Relaxed structures: R3m MoS2(0001) on Pbam PbZrO3(100)

11 cells of MoS2(0001) on 1 of PbZrO3(100), with [41-50] along [001]; the film is strained by +4.2% and −3.5% in the plane and +0.4% along its normal. The learned potential PET-MAD placed the film on the substrate, for up to three pairs of terminations. DFT then relaxed up to 6 Å on each side of the interface, with the rest of the substrate held and the rest of the film rigid, and the same atoms of each slab alone.

The interface (44 Mo, 84 O, 28 Pb, 88 S and 28 Zr atoms), relaxed in r2SCAN+rVV10:
272
Lattice="8.193 0 0 0 11.8044 0 0 0 60.48" pbc="T T F"
O 0.007 1.377 7.558
O 4.104 1.502 7.613
Zr 2.041 1.475 8.152
Zr 6.163 1.473 8.151
Pb 8.182 10.057 8.236
Pb 4.089 4.586 8.425
O 2.058 3.02 9.263
O 6.141 3.011 9.271
O 6.246 11.742 9.348
O 1.964 11.758 9.363
O 1.409 8.964 9.537
O 6.775 8.955 9.538
O 2.587 5.87 9.555
O 5.597 5.867 9.555
Pb 8.192 7.52 10.637
Pb 4.096 7.162 10.702
O 4.095 3.99 10.901
Zr 1.996 4.463 10.939
Zr 6.194 4.461 10.938
O 8.192 4.584 10.896
Zr 2.071 10.354 10.911
Zr 6.12 10.352 10.913
O 4.096 9.983 11.032
Pb 8.191 1.55 11.18
Pb 4.093 1.709 11.249
O 0 10.818 11.323
O 1.896 2.721 12.168
O 6.296 2.724 12.173
O 2.292 5.879 12.424
O 5.897 5.881 12.422
O 1.703 8.872 12.44
O 6.491 8.872 12.439
O 2.407 11.7 12.485
O 5.786 11.702 12.481
O 0 1.11 13.56
Pb 0 10.284 13.615
Pb 4.096 10.354 13.572
O 4.096 1.858 13.702
Zr 2.051 7.371 13.804
Zr 6.142 7.371 13.804
Zr 2.051 1.469 13.904
Zr 6.142 1.469 13.904
O 4.096 7.76 14.006
Pb 0 4.382 14.093
Pb 4.096 4.452 14.135
O 0 7.013 14.148
O 1.786 3.086 15.142
O 6.407 3.086 15.142
O 2.232 0 15.324
O 5.961 0 15.324
O 2.439 5.902 15.324
O 5.754 5.902 15.324
O 1.786 8.718 15.506
O 6.407 8.718 15.506
O 0 4.792 16.5
Pb 4.096 7.352 16.513
O 4.096 4.045 16.642
Pb 0 7.422 16.555
Zr 2.051 10.335 16.744
Zr 6.142 10.335 16.744
Zr 2.051 4.433 16.844
Zr 6.142 4.433 16.844
O 4.096 9.947 16.946
Pb 0 1.52 17.033
Pb 4.096 1.45 17.076
O 0 10.694 17.088
O 1.786 2.816 18.083
O 6.407 2.816 18.083
O 2.439 0 18.264
O 5.754 0 18.264
O 2.232 5.902 18.264
O 5.961 5.902 18.264
O 1.786 8.989 18.446
O 6.407 8.989 18.446
O 0 1.11 19.44
Pb 0 10.284 19.496
Pb 4.096 10.354 19.453
O 4.096 1.858 19.583
Zr 2.051 7.371 19.684
Zr 6.142 7.371 19.684
Zr 2.051 1.469 19.784
Zr 6.142 1.469 19.784
O 4.096 7.76 19.886
Pb 0 4.382 19.973
Pb 4.096 4.452 20.016
O 0 7.013 20.029
O 1.786 3.086 21.023
O 6.407 3.086 21.023
O 2.232 0 21.204
O 5.961 0 21.204
O 2.439 5.902 21.204
O 5.754 5.902 21.204
O 1.786 8.718 21.386
O 6.407 8.718 21.386
O 0 4.792 22.38
Pb 0 7.422 22.436
Pb 4.096 7.352 22.393
O 4.096 4.045 22.523
Zr 2.051 10.335 22.625
Zr 6.142 10.335 22.625
Zr 2.051 4.433 22.725
Zr 6.142 4.433 22.725
O 4.096 9.947 22.826
Pb 4.106 1.338 22.861
Pb 8.186 1.445 22.988
O 8.192 10.631 22.968
O 2.39 0.136 24.009
O 5.82 0.139 24.014
O 1.659 2.956 24.121
O 6.54 2.961 24.129
O 2.255 5.933 24.104
O 5.922 5.929 24.111
O 1.893 9.12 24.383
O 6.283 9.117 24.389
O 0.006 0.973 25.274
Pb 4.096 10.049 25.287
O 4.084 7.776 25.442
Pb 8.184 10.226 25.372
O 4.105 1.839 25.501
Zr 2.105 1.464 25.608
Zr 6.105 1.461 25.629
Zr 6.168 7.345 25.59
Zr 1.998 7.352 25.578
O 8.18 7.334 25.684
Pb 0.005 4.247 25.835
Pb 4.078 4.663 25.792
O 6.792 2.839 26.989
O 1.453 2.86 26.965
O 2.6 5.963 26.967
O 5.545 5.963 26.981
O 1.953 0.043 27.157
O 6.22 0.038 27.161
O 2.205 8.787 27.267
O 5.946 8.768 27.282
Pb 0.046 1.668 28.204
Pb 4.065 7.189 28.17
Zr 2.042 10.335 28.375
Zr 6.111 10.326 28.382
O 8.168 10.332 28.823
O 4.073 10.397 28.934
S 4.702 3.663 31.347
S 7.685 4.737 31.345
S 2.465 5.812 31.348
S 5.459 6.874 31.35
S 0.241 7.957 31.342
S 6.196 10.102 31.348
S 3.953 0.457 31.359
S 6.929 1.522 31.364
S 1.732 2.595 31.352
S 3.188 9.024 31.364
S 1.015 11.186 31.361
Mo 5.714 0.092 32.902
Mo 0.513 1.167 32.903
Mo 3.49 2.238 32.914
Mo 6.464 3.315 32.902
Mo 1.251 4.381 32.901
Mo 4.231 5.453 32.897
Mo 7.216 6.528 32.901
Mo 1.991 7.595 32.911
Mo 4.968 8.664 32.887
Mo 7.968 9.747 32.89
Mo 2.756 10.825 32.925
S 6.938 1.52 34.449
S 7.683 4.74 34.45
S 5.449 6.885 34.444
S 6.194 10.096 34.432
S 3.968 0.452 34.467
S 1.721 2.594 34.455
S 4.707 3.673 34.454
S 2.47 5.805 34.452
S 0.23 7.962 34.451
S 3.221 9.021 34.458
S 0.979 11.179 34.454
S 2.09 0.803 37.53
S 5.07 1.876 37.53
S 8.049 2.949 37.53
S 2.835 4.022 37.53
S 5.814 5.095 37.53
S 0.601 6.168 37.53
S 3.58 7.241 37.53
S 6.559 8.315 37.53
S 1.346 9.388 37.53
S 4.325 10.461 37.53
S 7.304 11.534 37.53
Mo 3.854 0.446 39.082
Mo 6.833 1.519 39.082
Mo 1.62 2.592 39.082
Mo 4.599 3.665 39.082
Mo 7.578 4.738 39.082
Mo 2.365 5.811 39.082
Mo 5.344 6.884 39.082
Mo 0.13 7.958 39.082
Mo 3.109 9.031 39.082
Mo 6.089 10.104 39.082
Mo 0.875 11.177 39.082
S 2.095 0.804 40.635
S 5.074 1.877 40.635
S 8.053 2.95 40.635
S 2.84 4.023 40.635
S 5.819 5.096 40.635
S 0.605 6.169 40.635
S 3.584 7.243 40.635
S 6.564 8.316 40.635
S 1.35 9.389 40.635
S 4.329 10.462 40.635
S 7.308 11.535 40.635
S 5.566 0.087 43.757
S 0.352 1.16 43.757
S 3.332 2.233 43.757
S 6.311 3.307 43.757
S 1.097 4.38 43.757
S 4.077 5.453 43.757
S 7.056 6.526 43.757
S 1.842 7.599 43.757
S 4.821 8.672 43.757
S 7.801 9.745 43.757
S 2.587 10.818 43.757
Mo 2.116 0.803 45.309
Mo 5.096 1.877 45.309
Mo 8.075 2.95 45.309
Mo 2.861 4.023 45.309
Mo 5.84 5.096 45.309
Mo 0.627 6.169 45.309
Mo 3.606 7.242 45.309
Mo 6.585 8.315 45.309
Mo 1.371 9.388 45.309
Mo 4.351 10.461 45.309
Mo 7.33 11.535 45.309
S 5.571 0.088 46.861
S 0.357 1.162 46.861
S 3.336 2.235 46.861
S 6.315 3.308 46.861
S 1.102 4.381 46.861
S 4.081 5.454 46.861
S 7.06 6.527 46.861
S 1.846 7.6 46.861
S 4.826 8.673 46.861
S 7.805 9.746 46.861
S 2.591 10.82 46.861
S 3.726 0.444 49.895
S 6.705 1.517 49.895
S 1.491 2.59 49.895
S 4.471 3.663 49.895
S 7.45 4.736 49.895
S 2.236 5.809 49.895
S 5.215 6.882 49.895
S 0.002 7.955 49.895
S 2.981 9.028 49.895
S 5.96 10.102 49.895
S 0.747 11.175 49.895
Mo 5.49 0.088 51.445
Mo 0.276 1.162 51.445
Mo 3.255 2.235 51.445
Mo 6.234 3.308 51.445
Mo 1.021 4.381 51.445
Mo 4 5.454 51.445
Mo 6.979 6.527 51.445
Mo 1.766 7.6 51.445
Mo 4.745 8.673 51.445
Mo 7.724 9.747 51.445
Mo 2.51 10.82 51.445
S 3.729 0.446 52.997
S 6.709 1.519 52.997
S 1.495 2.592 52.997
S 4.474 3.665 52.997
S 7.453 4.738 52.997
S 2.24 5.811 52.997
S 5.219 6.885 52.997
S 0.005 7.958 52.997
S 2.985 9.031 52.997
S 5.964 10.104 52.997
S 0.75 11.177 52.997

The strained slab of R3m MoS2(0001) alone (44 Mo and 88 S atoms), relaxed in r2SCAN+rVV10:
132
Lattice="8.193 0 0 0 11.8044 0 0 0 35.84" pbc="T T F"
S 0.77 0.037 7.119
S 3.75 1.11 7.119
S 6.729 2.183 7.119
S 1.515 3.257 7.119
S 4.494 4.33 7.12
S 7.474 5.403 7.119
S 2.26 6.475 7.119
S 5.239 7.549 7.119
S 0.025 8.622 7.119
S 3.005 9.695 7.119
S 5.983 10.768 7.12
Mo 5.508 0.752 8.672
Mo 0.294 1.825 8.672
Mo 3.274 2.899 8.671
Mo 6.253 3.972 8.671
Mo 1.039 5.046 8.672
Mo 4.018 6.118 8.672
Mo 6.998 7.191 8.672
Mo 1.784 8.264 8.671
Mo 4.763 9.337 8.672
Mo 7.743 10.41 8.672
Mo 2.529 11.483 8.671
S 0.767 0.038 10.222
S 3.746 1.112 10.223
S 6.724 2.186 10.223
S 1.512 3.259 10.222
S 4.491 4.332 10.222
S 7.472 5.404 10.222
S 2.257 6.479 10.223
S 5.236 7.55 10.223
S 0.023 8.624 10.222
S 3.002 9.696 10.221
S 5.981 10.77 10.222
S 7.109 0.399 13.255
S 1.895 1.472 13.255
S 4.875 2.545 13.255
S 7.854 3.618 13.255
S 2.64 4.691 13.255
S 5.619 5.764 13.255
S 0.406 6.837 13.255
S 3.385 7.911 13.255
S 6.364 8.984 13.255
S 1.15 10.057 13.255
S 4.13 11.13 13.255
Mo 0.68 0.042 14.807
Mo 3.659 1.115 14.807
Mo 6.638 2.188 14.807
Mo 1.425 3.261 14.807
Mo 4.404 4.334 14.807
Mo 7.383 5.407 14.807
Mo 2.169 6.481 14.807
Mo 5.149 7.554 14.807
Mo 8.128 8.627 14.807
Mo 2.914 9.7 14.807
Mo 5.894 10.773 14.807
S 7.113 0.4 16.359
S 1.899 1.473 16.359
S 4.879 2.546 16.359
S 7.858 3.619 16.359
S 2.644 4.692 16.359
S 5.624 5.766 16.359
S 0.41 6.839 16.359
S 3.389 7.912 16.359
S 6.368 8.985 16.359
S 1.155 10.058 16.359
S 4.134 11.131 16.359
S 5.371 0.756 19.481
S 0.157 1.83 19.481
S 3.137 2.903 19.481
S 6.116 3.976 19.481
S 0.902 5.049 19.481
S 3.881 6.122 19.481
S 6.861 7.195 19.481
S 1.647 8.268 19.481
S 4.626 9.341 19.481
S 7.606 10.415 19.481
S 2.392 11.488 19.481
Mo 7.135 0.399 21.033
Mo 1.921 1.473 21.033
Mo 4.9 2.546 21.033
Mo 7.88 3.619 21.033
Mo 2.666 4.692 21.033
Mo 5.645 5.765 21.033
Mo 0.431 6.838 21.033
Mo 3.411 7.911 21.033
Mo 6.39 8.985 21.033
Mo 1.176 10.058 21.033
Mo 4.156 11.131 21.033
S 5.375 0.758 22.586
S 0.162 1.831 22.586
S 3.141 2.904 22.586
S 6.12 3.977 22.586
S 0.906 5.05 22.586
S 3.886 6.123 22.586
S 6.865 7.196 22.586
S 1.651 8.27 22.586
S 4.63 9.343 22.586
S 7.61 10.416 22.586
S 2.396 11.489 22.586
S 0.551 0.04 25.619
S 3.531 1.113 25.619
S 6.51 2.186 25.619
S 1.296 3.259 25.619
S 4.276 4.332 25.619
S 7.255 5.405 25.619
S 2.041 6.478 25.619
S 5.02 7.551 25.619
S 8 8.625 25.619
S 2.786 9.698 25.619
S 5.765 10.771 25.619
Mo 5.295 0.758 27.169
Mo 0.081 1.831 27.169
Mo 3.06 2.904 27.169
Mo 6.039 3.977 27.169
Mo 0.826 5.05 27.169
Mo 3.805 6.123 27.169
Mo 6.784 7.196 27.169
Mo 1.57 8.27 27.169
Mo 4.55 9.343 27.169
Mo 7.529 10.416 27.169
Mo 2.315 11.489 27.169
S 0.555 0.042 28.721
S 3.534 1.115 28.721
S 6.513 2.188 28.721
S 1.3 3.261 28.721
S 4.279 4.334 28.721
S 7.258 5.407 28.721
S 2.045 6.481 28.721
S 5.024 7.554 28.721
S 8.003 8.627 28.721
S 2.789 9.7 28.721
S 5.769 10.773 28.721

The interface (44 Mo, 84 O, 28 Pb, 88 S and 28 Zr atoms), relaxed in r2SCAN+rVV10:
272
Lattice="8.193 0 0 0 11.8044 0 0 0 60.48" pbc="T T F"
O 0.011 1.425 7.53
O 4.096 1.377 7.594
Zr 2.069 1.296 8.145
Zr 6.126 1.264 8.133
Pb 8.155 4.048 8.288
Pb 4.178 4.566 8.349
Pb 8.129 7.485 8.994
O 6.296 2.93 9.112
O 1.898 2.95 9.157
O 2.515 5.718 9.331
O 5.842 5.673 9.31
O 2.061 11.709 9.421
O 6.102 11.785 9.508
O 6.601 8.797 9.614
O 1.728 8.575 9.839
O 0.02 4.567 10.508
Pb 3.655 7.378 10.481
O 4.118 3.993 10.728
Zr 6.157 10.19 10.894
Zr 1.995 10.26 10.915
Zr 2.071 4.438 10.954
Zr 6.132 4.52 10.981
O 4.073 9.98 11.068
Pb 8.167 1.464 11.229
Pb 4.146 1.39 11.271
O 8.188 10.736 11.34
O 6.383 2.796 12.175
O 1.809 2.853 12.226
O 2.296 5.982 12.268
O 2.432 0.032 12.384
O 5.747 0.02 12.4
O 5.976 5.851 12.441
O 6.354 9.026 12.642
O 1.865 9.049 12.676
O 0 1.11 13.567
Pb 0 10.284 13.623
Pb 4.096 10.354 13.58
O 4.096 1.858 13.71
Zr 2.051 7.371 13.812
Zr 6.142 7.371 13.812
Zr 2.051 1.469 13.911
Zr 6.142 1.469 13.911
O 4.096 7.76 14.013
Pb 0 4.382 14.1
Pb 4.096 4.452 14.143
O 0 7.013 14.156
O 1.786 3.086 15.15
O 6.407 3.086 15.15
O 2.232 0 15.332
O 5.961 0 15.332
O 2.439 5.902 15.332
O 5.754 5.902 15.332
O 1.786 8.718 15.513
O 6.407 8.718 15.513
O 0 4.792 16.508
Pb 4.096 7.352 16.52
Pb 0 7.422 16.563
O 4.096 4.045 16.65
Zr 2.051 10.335 16.752
Zr 6.142 10.335 16.752
Zr 2.051 4.433 16.852
Zr 6.142 4.433 16.852
Pb 0 1.52 17.041
O 4.096 9.947 16.953
Pb 4.096 1.45 17.083
O 0 10.694 17.096
O 1.786 2.816 18.09
O 6.407 2.816 18.09
O 2.439 0 18.272
O 5.754 0 18.272
O 2.232 5.902 18.272
O 5.961 5.902 18.272
O 1.786 8.989 18.454
O 6.407 8.989 18.454
O 0 1.11 19.448
Pb 0 10.284 19.503
Pb 4.096 10.354 19.46
O 4.096 1.858 19.59
Zr 2.051 7.371 19.692
Zr 6.142 7.371 19.692
Zr 2.051 1.469 19.792
Zr 6.142 1.469 19.792
O 4.096 7.76 19.894
Pb 0 4.382 19.981
Pb 4.096 4.452 20.023
O 0 7.013 20.036
O 1.786 3.086 21.03
O 6.407 3.086 21.03
O 2.232 0 21.212
O 5.961 0 21.212
O 2.439 5.902 21.212
O 5.754 5.902 21.212
O 1.786 8.718 21.394
O 6.407 8.718 21.394
O 0 4.792 22.388
Pb 0 7.422 22.444
Pb 4.096 7.352 22.401
O 4.096 4.045 22.531
Zr 2.051 10.335 22.632
Zr 6.142 10.335 22.632
Zr 2.051 4.433 22.732
Zr 6.142 4.433 22.732
O 4.096 9.947 22.834
Pb 8.178 1.519 22.857
Pb 4.103 1.495 22.986
O 8.192 10.669 22.962
O 1.87 2.739 23.856
O 6.347 2.754 23.878
O 5.933 5.935 24.112
O 2.438 11.753 24.177
O 5.77 11.767 24.163
O 2.323 5.799 24.281
O 1.792 8.934 24.31
O 6.367 8.991 24.376
O 0.001 1.065 25.172
Pb 4.161 10.416 25.265
Pb 8.147 10.352 25.312
O 4.086 1.832 25.474
Zr 1.99 1.515 25.61
Zr 6.182 1.614 25.648
Zr 6.114 7.278 25.554
Zr 2.051 7.359 25.563
O 4.094 7.787 25.817
O 0.002 7.178 25.999
Pb 3.656 4.431 26.052
O 1.754 3.209 26.717
O 6.696 3.014 26.906
O 6.135 0.02 27.02
O 2.033 0.062 27.093
O 2.461 6.063 27.211
O 5.838 6.155 27.265
O 1.863 8.821 27.349
O 6.319 8.859 27.398
Pb 0.033 4.276 27.614
Pb 4.123 7.267 28.158
Pb 8.111 7.625 28.2
Zr 2.054 10.469 28.369
Zr 6.147 10.526 28.392
O 4.105 10.423 28.836
O 0.017 10.371 28.954
S 0.754 0.063 31.389
S 3.722 1.127 31.36
S 6.714 2.208 31.358
S 1.49 3.28 31.36
S 4.473 4.358 31.354
S 7.453 5.436 31.376
S 2.231 6.504 31.377
S 5.239 7.57 31.391
S 0.001 8.644 31.429
S 2.949 9.697 31.398
S 5.981 10.78 31.381
Mo 5.489 0.781 32.909
Mo 0.279 1.853 32.924
Mo 3.255 2.922 32.908
Mo 6.233 3.995 32.911
Mo 1.021 5.062 32.924
Mo 4.001 6.14 32.921
Mo 4.739 9.355 32.922
Mo 7.735 10.438 32.949
Mo 2.512 11.51 32.936
Mo 6.983 7.211 32.96
Mo 1.759 8.277 32.963
S 0.755 0.074 34.488
S 3.736 1.142 34.466
S 6.702 2.207 34.462
S 1.5 3.276 34.468
S 4.473 4.346 34.46
S 7.451 5.405 34.48
S 2.243 6.476 34.485
S 5.206 7.57 34.485
S 0 8.645 34.514
S 2.988 9.719 34.489
S 5.951 10.798 34.468
S 7.073 0.415 37.557
S 1.86 1.488 37.557
S 4.839 2.561 37.557
S 7.818 3.634 37.557
S 2.604 4.707 37.557
S 5.584 5.78 37.557
S 0.37 6.854 37.557
S 3.349 7.927 37.557
S 6.329 9 37.557
S 1.115 10.073 37.557
S 4.094 11.146 37.557
Mo 0.644 0.058 39.109
Mo 3.623 1.131 39.109
Mo 6.603 2.204 39.109
Mo 1.389 3.277 39.109
Mo 4.368 4.35 39.109
Mo 7.348 5.423 39.109
Mo 2.134 6.497 39.109
Mo 5.113 7.57 39.109
Mo 8.092 8.643 39.109
Mo 2.879 9.716 39.109
Mo 5.858 10.789 39.109
S 7.078 0.416 40.662
S 1.864 1.489 40.662
S 4.843 2.562 40.662
S 7.822 3.635 40.662
S 2.609 4.708 40.662
S 5.588 5.782 40.662
S 0.374 6.855 40.662
S 3.353 7.928 40.662
S 6.333 9.001 40.662
S 1.119 10.074 40.662
S 4.098 11.147 40.662
S 5.335 0.773 43.784
S 0.122 1.846 43.784
S 3.101 2.919 43.784
S 6.08 3.992 43.784
S 0.867 5.065 43.784
S 3.846 6.138 43.784
S 6.825 7.211 43.784
S 1.611 8.284 43.784
S 4.591 9.357 43.784
S 7.57 10.431 43.784
S 2.356 11.504 43.784
Mo 7.099 0.415 45.336
Mo 1.885 1.489 45.336
Mo 4.865 2.562 45.336
Mo 7.844 3.635 45.336
Mo 2.63 4.708 45.336
Mo 5.61 5.781 45.336
Mo 0.396 6.854 45.336
Mo 3.375 7.927 45.336
Mo 6.354 9.001 45.336
Mo 1.141 10.074 45.336
Mo 4.12 11.147 45.336
S 5.34 0.774 46.888
S 0.126 1.847 46.888
S 3.105 2.92 46.888
S 6.085 3.993 46.888
S 0.871 5.066 46.888
S 3.85 6.139 46.888
S 6.829 7.213 46.888
S 1.616 8.286 46.888
S 4.595 9.359 46.888
S 7.574 10.432 46.888
S 2.361 11.505 46.888
S 0.516 0.056 49.922
S 3.495 1.129 49.922
S 6.474 2.202 49.922
S 1.261 3.275 49.922
S 4.24 4.348 49.922
S 7.219 5.421 49.922
S 2.005 6.494 49.922
S 4.985 7.568 49.922
S 7.964 8.641 49.922
S 2.75 9.714 49.922
S 5.729 10.787 49.922
Mo 5.259 0.774 51.472
Mo 0.045 1.847 51.472
Mo 3.024 2.92 51.472
Mo 6.004 3.993 51.472
Mo 0.79 5.066 51.472
Mo 3.769 6.139 51.472
Mo 6.748 7.213 51.472
Mo 1.535 8.286 51.472
Mo 4.514 9.359 51.472
Mo 7.493 10.432 51.472
Mo 2.28 11.505 51.472
S 0.519 0.058 53.024
S 3.498 1.131 53.024
S 6.478 2.204 53.024
S 1.264 3.277 53.024
S 4.243 4.35 53.024
S 7.223 5.423 53.024
S 2.009 6.497 53.024
S 4.988 7.57 53.024
S 7.967 8.643 53.024
S 2.754 9.716 53.024
S 5.733 10.789 53.024
